Relaxed crystal structures

HfSnO4 (Pmmm), relaxed in r2SCAN+rVV10:
{"group": "Pmmm", "cell": {"a": 6.776, "b": 6.783, "c": 3.202}, "sites": [["Sn", "1a", 0, 0, 0], ["Sn", "1d", 0.5, 0, 0.5], ["Hf", "1f", 0.5, 0.5, 0], ["Hf", "1g", 0, 0.5, 0.5], ["O", "2j", 0.1947, 0, 0.5], ["O", "2l", 0.3055, 0.5, 0.5], ["O", "2m", 0, 0.3037, 0], ["O", "2o", 0.5, 0.1933, 0]]}

HfSnO4 (Pmn21), relaxed in r2SCAN+rVV10:
{"group": "Pmn2_1", "cell": {"a": 3.205, "b": 9.576, "c": 4.79}, "sites": [["Sn", "2a", 0, 0.8771, 0], ["Hf", "2a", 0, 0.3733, 0.0019], ["O", "2a", 0, 0.0254, 0.3085], ["O", "2a", 0, 0.7248, 0.6992], ["O", "2a", 0, 0.5296, 0.3064], ["O", "2a", 0, 0.2205, 0.6936]]}
